Relaxed structures: Fm-3m Co2MnAl(100) on Pm-3m KZnF3(100)

1 cell of Co2MnAl(100) on 1 of KZnF3(100), with [01-1] along [010]; the film is strained by +1.1% and +1.1% in the plane and −1.2% along its normal. The learned potential PET-MAD placed the film on the substrate, for up to three pairs of terminations. DFT then relaxed up to 6 Å on each side of the interface, with the rest of the substrate held and the rest of the film rigid, and the same atoms of each slab alone.

The interface (5 Al, 10 Co, 15 F, 5 K, 5 Mn and 5 Zn atoms), relaxed in r2SCAN+rVV10:
45
Lattice="4.0344 0 0 0 4.0344 0 0 0 46.08" pbc="T T F"
F 2.012 2.016 6.785
K 4.032 4.032 6.953
F 2.014 0 8.821
Zn 2.014 2.017 8.778
F 4.032 2.014 8.821
F 2.016 2.016 10.807
K 4.033 4.03 10.843
F 2.017 0 12.823
F 0 2.017 12.823
Zn 2.017 2.017 12.823
K 0 0 14.84
F 2.017 2.017 14.84
F 2.017 0 16.858
F 0 2.017 16.858
Zn 2.017 2.017 16.858
K 0 0 18.875
F 2.017 2.017 18.875
F 2.017 0.001 20.867
F 0 2.019 20.876
Zn 2.017 2.019 20.891
K 0.002 0.001 22.8
F 2.017 2.019 22.9
F 2.019 0.002 24.585
F 0.001 2.017 24.848
Zn 2.018 2.019 24.973
Mn 2.018 0 26.783
Al 0.001 2.017 26.839
Co 0.001 0 28.145
Co 2.018 2.018 28.09
Al 2.018 0.001 29.548
Mn 0.001 2.018 29.566
Co 0.001 0.001 30.932
Co 2.018 2.018 30.935
Mn 2.018 0.001 32.341
Al 0.001 2.018 32.341
Co 0.001 0.001 33.736
Co 2.018 2.018 33.736
Al 2.018 0.001 35.131
Mn 0.001 2.018 35.131
Co 0.001 0.001 36.526
Co 2.018 2.018 36.526
Mn 2.018 0.001 37.92
Al 0.001 2.018 37.92
Co 0.001 0.001 39.315
Co 2.018 2.018 39.315

The strained slab of Fm-3m Co2MnAl(100) alone (5 Al, 10 Co and 5 Mn atoms), relaxed in r2SCAN+rVV10:
20
Lattice="4.0344 0 0 0 4.0344 0 0 0 25.6" pbc="T T F"
Mn 2.019 0.005 6.49
Al 0.002 2.022 6.606
Co 0.002 0.005 7.877
Co 2.019 2.022 7.877
Al 2.019 0.005 9.307
Mn 0.002 2.022 9.325
Co 0.002 0.005 10.692
Co 2.019 2.022 10.692
Mn 2.019 0.005 12.102
Al 0.002 2.022 12.102
Co 0.002 0.005 13.498
Co 2.019 2.022 13.498
Al 2.019 0.005 14.892
Mn 0.002 2.022 14.892
Co 0.002 0.005 16.287
Co 2.019 2.022 16.287
Mn 2.019 0.005 17.682
Al 0.002 2.022 17.682
Co 0.002 0.005 19.077
Co 2.019 2.022 19.077

The interface (5 Al, 10 Co, 15 F, 5 K, 5 Mn and 5 Zn atoms), relaxed in r2SCAN+rVV10:
45
Lattice="4.0344 0 0 0 4.0344 0 0 0 46.08" pbc="T T F"
F 2.012 2.016 6.802
K 4.032 4.032 6.971
F 2.014 0 8.838
Zn 2.014 2.017 8.795
F 4.032 2.014 8.838
F 2.016 2.016 10.825
K 4.033 4.03 10.861
F 2.017 0 12.84
F 0 2.017 12.84
Zn 2.017 2.017 12.84
K 0 0 14.858
F 2.017 2.017 14.858
F 2.017 0 16.875
F 0 2.017 16.875
Zn 2.017 2.017 16.875
K 0 0 18.892
F 2.017 2.017 18.892
F 0.001 2.017 20.89
Zn 2.018 2.017 20.91
F 2.018 4.034 20.889
K 0.001 0.001 22.83
F 2.018 2.019 22.928
F 2.02 0.001 24.693
F 0.002 2.018 24.694
Zn 2.019 2.018 25.002
Co 0.01 2.017 26.765
Co 2.026 4.021 26.768
Al 0.002 0 28.321
Mn 2.022 2.015 28.334
Co 0.005 2.014 29.717
Co 2.022 4.032 29.723
Al 2.022 2.015 31.128
Mn 0.005 4.032 31.114
Co 0.005 2.015 32.522
Co 2.022 4.032 32.522
Mn 2.022 2.015 33.917
Al 0.005 4.032 33.917
Co 0.005 2.015 35.312
Co 2.022 4.032 35.312
Al 2.022 2.015 36.707
Mn 0.005 4.032 36.707
Co 0.005 2.015 38.102
Co 2.022 4.032 38.102
Mn 2.022 2.015 39.497
Al 0.005 4.032 39.497

The strained slab of Fm-3m Co2MnAl(100) alone (5 Al, 10 Co and 5 Mn atoms), relaxed in r2SCAN+rVV10:
20
Lattice="4.0344 0 0 0 4.0344 0 0 0 25.6" pbc="T T F"
Co 2.014 0.009 6.363
Co 4.032 2.026 6.363
Al 4.032 0.009 7.909
Mn 2.014 2.026 7.918
Co 2.014 0.009 9.305
Co 4.032 2.026 9.305
Mn 4.032 0.009 10.699
Al 2.014 2.026 10.712
Co 2.014 0.009 12.102
Co 4.032 2.026 12.102
Al 4.032 0.009 13.498
Mn 2.014 2.026 13.498
Co 2.014 0.009 14.892
Co 4.032 2.026 14.892
Mn 4.032 0.009 16.287
Al 2.014 2.026 16.287
Co 2.014 0.009 17.682
Co 4.032 2.026 17.682
Al 4.032 0.009 19.077
Mn 2.014 2.026 19.077

The interface (5 Al, 10 Co, 15 F, 5 K, 5 Mn and 5 Zn atoms), relaxed in r2SCAN+rVV10:
45
Lattice="4.0344 0 0 0 4.0344 0 0 0 48" pbc="T T F"
F 4.028 2.02 7.343
F 2.008 4.033 7.341
Zn 2.01 2.018 7.409
K 4.029 4.034 9.328
F 2.013 2.017 9.396
F 2.013 0.002 11.407
Zn 2.013 2.019 11.411
F 4.03 2.017 11.406
K 0 0 13.421
F 2.017 2.017 13.421
F 2.017 0 15.438
F 0 2.017 15.438
Zn 2.017 2.017 15.438
K 0 0 17.455
F 2.017 2.017 17.455
F 2.017 0 19.472
F 0 2.017 19.472
Zn 2.017 2.017 19.472
K 0.002 4.034 21.442
F 2.019 2.016 21.479
F 0.003 2.015 23.436
F 2.019 4.033 23.436
Zn 2.02 2.015 23.511
K 0.001 4.032 25.227
F 2.023 2.015 25.509
Mn 2.031 2.014 28.044
Al 0.014 4.031 28.36
Co 0.014 2.014 29.535
Co 2.031 4.031 29.535
Al 2.031 2.014 30.946
Mn 0.014 4.031 30.999
Co 0.014 2.014 32.344
Co 2.031 4.031 32.344
Mn 2.032 2.014 33.758
Al 0.014 4.031 33.758
Co 0.014 2.014 35.153
Co 2.032 4.031 35.153
Al 2.032 2.014 36.548
Mn 0.014 4.031 36.548
Co 0.014 2.014 37.943
Co 2.032 4.031 37.943
Mn 2.032 2.014 39.338
Al 0.014 4.031 39.338
Co 0.014 2.014 40.733
Co 2.032 4.031 40.733
